Relaxed structures: SrHf0.25Sn0.75O3/Sr0.5Ca0.5ZrO3 on Sr0.5Ca0.5ZrO3(001)

Each layer is strained to the substrate's lattice, and an alloy is one ordered cell. In a superlattice, the layers' middles were held while the interfaces relaxed.

Bulk SrHf0.25Sn0.75O3, strained in its (001) plane, started from a⁻a⁻c⁺ tilts (SrHf0.25Sn0.75O3), relaxed in r2SCAN:
{"group": "P-1", "cell": {"a": 5.742, "b": 5.742, "c": 8.103, "alpha": 90.02, "beta": 90.15, "gamma": 90.0}, "sites": [["Hf", "1a", 0, 0, 0], ["O", "2i", 0.0112, 0.9366, 0.7484], ["O", "2i", 0.2193, 0.2815, 0.5367], ["O", "2i", 0.2203, 0.2817, 0.9665], ["O", "2i", 0.2809, 0.7809, 0.4642], ["O", "2i", 0.2814, 0.7792, 0.0331], ["O", "2i", 0.4855, 0.431, 0.2509], ["Sn", "1b", 0, 0, 0.5], ["Sn", "1e", 0.5, 0.5, 0], ["Sn", "1h", 0.5, 0.5, 0.5], ["Sr", "2i", 0.0255, 0.5041, 0.2512], ["Sr", "2i", 0.4759, 0.0064, 0.7485]]}

Bulk SrHf0.25Sn0.75O3, strained in its (001) plane, started from a⁻a⁻c⁻ tilts (SrHf0.25Sn0.75O3), relaxed in r2SCAN:
{"group": "P-1", "cell": {"a": 5.742, "b": 5.742, "c": 8.118, "alpha": 90.01, "beta": 90.59, "gamma": 90.0}, "sites": [["Hf", "1a", 0, 0, 0], ["O", "2i", 0.001, 0.9436, 0.7483], ["O", "2i", 0.2197, 0.2809, 0.5311], ["O", "2i", 0.2219, 0.7194, 0.0282], ["O", "2i", 0.2799, 0.2221, 0.9716], ["O", "2i", 0.2805, 0.7803, 0.469], ["O", "2i", 0.4991, 0.438, 0.251], ["Sn", "1b", 0, 0, 0.5], ["Sn", "1e", 0.5, 0.5, 0], ["Sn", "1h", 0.5, 0.5, 0.5], ["Sr", "2i", 0.0027, 0.4994, 0.2514], ["Sr", "2i", 0.4966, 0.0016, 0.7483]]}

Bulk Sr0.5Ca0.5ZrO3, strained in its (001) plane, started from a⁻a⁻c⁻ tilts (Sr0.5Ca0.5ZrO3), relaxed in r2SCAN:
{"group": "P2/c", "cell": {"a": 5.742, "b": 5.742, "c": 8.204, "beta": 90.06}, "sites": [["Ca", "2f", 0.5, 0.0091, 0.25], ["O", "2e", 0, 0.0635, 0.25], ["O", "2f", 0.5, 0.4181, 0.25], ["O", "4g", 0.1994, 0.3012, 0.5288], ["O", "4g", 0.3049, 0.1959, 0.9606], ["Sr", "2e", 0, 0.4958, 0.25], ["Zr", "2a", 0, 0, 0], ["Zr", "2b", 0.5, 0.5, 0]]}

A superlattice of the two layers (6 Ca, 3 Hf, 72 O, 10 Sn, 18 Sr and 11 Zr atoms), relaxed in r2SCAN:
120
Lattice="5.742 0 0 0 5.742 0 -0.0092 0.0678 48.7065" pbc="T T T"
Zr 0.017 0.005 0.019
Sn 2.866 2.873 0.023
O 4.112 1.263 0.309
O 4.534 4.068 0.39
O 0.425 0.254 2.044
Ca 5.701 2.651 2.009
O 2.334 2.933 2.025
Sr 2.902 5.554 2.01
O 4.59 4.018 3.619
O 4.031 1.161 3.781
Zr 2.874 2.875 4.062
Zr 5.738 5.739 4.073
O 1.704 4.572 4.357
O 1.156 1.714 4.5
Sr 2.835 0.208 6.098
O 3.422 2.82 6.096
Ca 0.031 3.083 6.095
O 5.297 5.461 6.103
O 1.159 1.714 7.69
O 1.703 4.573 7.845
Zr 2.871 2.871 8.135
Zr 0 5.742 8.135
O 4.039 1.169 8.426
O 4.583 4.028 8.58
O 0.442 0.277 10.169
Ca 5.711 2.657 10.169
O 2.318 2.921 10.169
Sr 2.906 5.536 10.169
O 4.583 4.028 11.758
O 4.039 1.169 11.912
Zr 2.871 2.871 12.203
Zr 0 5.742 12.203
O 1.703 4.573 12.494
O 1.159 1.714 12.648
Sr 2.836 0.206 14.237
O 3.424 2.821 14.237
Ca 0.031 3.085 14.237
O 5.3 5.465 14.237
O 1.16 1.715 15.824
O 1.701 4.574 15.983
Zr 2.871 2.874 16.273
Zr -0.001 5.747 16.272
O 4.037 1.172 16.561
O 4.582 4.033 16.723
O 0.442 0.289 18.306
Ca 5.707 2.666 18.32
O 2.319 2.926 18.312
Sr 2.906 5.54 18.311
O 4.584 4.039 19.915
O 4.037 1.181 20.053
Zr 2.862 2.875 20.346
Zr 0.002 5.753 20.339
O 1.713 4.595 20.622
O 1.146 1.738 20.79
Sr 2.841 0.191 22.402
O 3.4 2.824 22.385
Ca 0.033 3.092 22.408
O 5.324 5.508 22.373
O 1.211 1.667 24.023
O 1.613 4.484 24.1
Sn 2.873 2.879 24.382
Hf 5.724 5.745 24.387
O 4.085 1.236 24.666
O 4.48 4.123 24.729
O 0.381 0.099 26.427
Sr 5.7 2.732 26.434
O 2.458 2.938 26.418
Sr 2.9 5.584 26.443
O 4.481 4.141 28.15
O 4.126 1.269 28.151
Sn 2.868 2.877 28.443
Sn 0.002 5.755 28.442
O 1.616 4.493 28.735
O 1.26 1.623 28.751
Sr 2.845 0.163 30.463
O 3.265 2.811 30.464
Sr 0.034 3.029 30.462
O 5.378 5.692 30.458
O 1.264 1.641 32.232
O 1.614 4.502 32.229
Sn 2.867 2.897 32.501
Hf -0.004 5.768 32.501
O 4.121 1.292 32.772
O 4.471 4.153 32.769
O 0.36 0.096 34.539
Sr 5.701 2.764 34.539
O 2.47 2.985 34.534
Sr 2.89 5.627 34.536
O 4.121 1.295 36.255
O 4.479 4.165 36.262
Sn 2.866 2.908 36.552
Sn -0.005 5.779 36.552
O 1.253 1.65 36.842
O 1.611 4.52 36.85
Sr 2.842 0.188 38.568
O 3.262 2.83 38.57
Sr 0.031 3.051 38.566
O 5.372 5.719 38.565
O 1.262 1.664 40.334
O 1.611 4.526 40.336
Sn 2.864 2.921 40.606
Hf -0.007 5.792 40.605
O 4.118 1.317 40.875
O 4.467 4.178 40.873
O 0.356 0.128 42.645
Sr 5.699 2.79 42.641
O 2.466 3.007 42.641
Sr 2.888 5.656 42.64
O 4.472 4.198 44.348
O 4.119 1.329 44.365
Sn 5.73 0.065 44.658
Sn 2.866 2.942 44.663
O 1.254 1.678 44.955
O 1.607 4.55 44.953
Sr 2.832 0.239 46.659
O 3.278 2.881 46.688
Sr 0.031 3.086 46.665
O 5.35 5.721 46.67
O 1.247 1.715 48.377
O 1.669 4.594 48.442
